Relaxed structures: Im-3m Nb(110) on Pnma Zr3N4(101)

6 cells of Nb(110) on 1 of Zr3N4(101), with [001] along [010]; the film is strained by +4.2% and −0.4% in the plane and −2.9% along its normal. The learned potential PET-MAD placed the film on the substrate, for up to three pairs of terminations. DFT then relaxed up to 6 Å on each side of the interface, with the rest of the substrate held and the rest of the film rigid, and the same atoms of each slab alone.

The interface (N64Nb30Zr48), relaxed in r2SCAN+rVV10:
142
Lattice="3.2794 0 0 0 14.5696 0 0 0 53.76" pbc="T T F"
N 2.46 7.88 7.104
Zr 2.46 5.956 7.872
Zr 0.818 8.952 7.908
N 2.461 10.614 8.296
N 2.46 3.892 8.503
Zr 0.822 12.119 8.768
N 2.462 13.555 8.789
N 0.822 6.216 9.02
Zr 2.461 0.864 9.594
Zr 0.823 4.016 9.819
N 0.821 8.763 9.964
N 0.822 1.895 10.271
Zr 2.46 9.768 10.799
N 0.82 11.645 10.763
N 2.456 5.137 11.125
Zr 0.821 6.843 11.126
N 2.462 0.156 11.522
N 2.46 7.926 11.915
Zr 2.458 12.648 11.878
Zr 0.822 1.158 12.404
N 2.46 10.568 12.886
N 0.82 3.216 12.96
Zr 2.46 4.516 13.157
N 0.82 13.14 13.388
N 0.82 6.148 13.652
Zr 2.46 7.763 13.953
N 2.46 1.223 14.208
Zr 0.82 10.897 14.159
N 0.82 8.903 14.911
Zr 2.46 13.798 14.961
Zr 0.82 2.362 15.167
N 2.46 3.978 15.467
N 2.46 11.555 15.731
Zr 0.82 5.609 15.962
N 2.46 6.909 16.16
N 0.82 14.127 16.234
Zr 2.46 9.026 16.728
N 0.82 2.24 17.235
Zr 0.82 12.018 17.308
N 0.82 9.973 17.64
N 0.82 5.063 18.022
Zr 2.46 3.243 18.084
Zr 0.82 0.338 18.282
N 2.46 13.088 18.344
N 2.46 8.178 18.727
N 2.46 1.341 19.132
Zr 2.46 6.133 19.059
Zr 0.82 9.125 19.638
N 2.46 4.024 20.133
N 0.82 11.242 20.207
Zr 2.46 12.542 20.405
N 0.82 6.596 20.635
N 0.82 14.173 20.899
Zr 2.46 1.219 21.2
Zr 0.82 4.353 21.406
N 2.46 9.248 21.455
N 0.82 2.359 22.159
Zr 2.46 7.254 22.208
Zr 0.82 10.388 22.414
N 2.46 12.003 22.714
N 2.46 5.011 22.978
Zr 0.82 13.635 23.209
N 2.46 0.365 23.407
N 0.82 7.583 23.481
Zr 2.46 2.482 23.976
N 0.82 10.265 24.482
Zr 0.82 5.474 24.555
N 0.82 3.429 24.887
Zr 2.46 11.268 25.331
N 0.82 13.089 25.27
Zr 0.82 8.364 25.529
N 2.46 6.544 25.591
N 2.46 1.634 25.974
Zr 2.46 14.158 26.306
N 2.46 9.367 26.379
Zr 0.82 2.581 26.885
N 2.46 12.049 27.38
N 0.82 4.698 27.454
Zr 2.46 5.998 27.652
N 0.82 0.052 27.882
N 0.82 7.629 28.146
Zr 2.46 9.245 28.447
N 2.46 2.704 28.702
Zr 0.82 12.378 28.653
N 0.82 10.384 29.406
Zr 2.46 0.71 29.455
Zr 0.82 3.844 29.661
N 2.46 5.459 29.961
N 2.46 13.037 30.225
Zr 0.82 7.091 30.456
N 0.82 1.013 30.695
N 2.46 8.439 30.928
Zr 2.46 10.607 31.291
Zr 0.821 13.49 31.744
N 0.819 3.658 31.781
N 0.82 11.513 32.217
Zr 2.459 4.91 32.302
N 0.82 6.484 32.57
Zr 0.817 1.763 32.688
N 2.461 14.354 32.793
Zr 2.459 7.99 33.39
N 2.459 9.983 33.487
N 2.456 1.972 33.943
N 2.46 4.743 34.345
Zr 0.819 10.896 34.398
N 0.82 7.925 34.919
Zr 2.457 14.373 34.909
Zr 0.82 5.765 35.088
N 0.818 12.976 35.092
Zr 2.46 3.024 35.709
N 0.819 1.255 36.333
N 0.82 4.298 36.65
Nb 0.818 8.14 36.996
Nb 0.818 12.699 37.216
Nb 2.457 10.402 37.519
Nb 2.459 0.532 37.759
Nb 2.46 5.466 37.783
Nb 0.82 2.813 38.115
Nb 2.458 8.015 39.766
Nb 0.819 10.299 39.818
Nb 2.458 12.582 39.884
Nb 0.82 5.522 39.993
Nb 0.819 0.417 40.057
Nb 2.459 2.967 40.142
Nb 2.459 0.551 42.196
Nb 0.819 2.98 42.196
Nb 2.459 5.408 42.196
Nb 0.819 7.836 42.196
Nb 2.459 10.265 42.196
Nb 0.819 12.693 42.196
Nb 0.817 0.553 44.484
Nb 2.457 2.982 44.484
Nb 0.817 5.41 44.484
Nb 2.457 7.838 44.484
Nb 0.817 10.266 44.484
Nb 2.457 12.695 44.484
Nb 2.45 0.552 46.649
Nb 0.81 2.98 46.649
Nb 2.45 5.409 46.649
Nb 0.81 7.837 46.649
Nb 2.45 10.265 46.649
Nb 0.81 12.693 46.649

The strained slab of Im-3m Nb(110) alone (Nb30), relaxed in r2SCAN+rVV10:
30
Lattice="3.2794 0 0 0 14.5696 0 0 0 22.4" pbc="T T F"
Nb 2.44 0.59 6.762
Nb 0.804 3.005 6.761
Nb 2.448 5.441 6.762
Nb 0.807 7.864 6.763
Nb 2.442 10.301 6.761
Nb 0.798 12.719 6.762
Nb 0.809 0.583 8.941
Nb 2.451 3.009 8.941
Nb 0.813 5.438 8.94
Nb 2.452 7.866 8.94
Nb 0.81 10.296 8.94
Nb 2.448 12.723 8.941
Nb 2.46 0.582 11.202
Nb 0.821 3.01 11.202
Nb 2.46 5.439 11.202
Nb 0.821 7.867 11.202
Nb 2.46 10.295 11.202
Nb 0.821 12.723 11.202
Nb 0.818 0.584 13.49
Nb 2.458 3.012 13.49
Nb 0.818 5.44 13.49
Nb 2.458 7.869 13.49
Nb 0.818 10.297 13.49
Nb 2.458 12.725 13.49
Nb 2.451 0.583 15.656
Nb 0.811 3.011 15.656
Nb 2.451 5.439 15.656
Nb 0.811 7.867 15.656
Nb 2.451 10.296 15.656
Nb 0.811 12.724 15.656
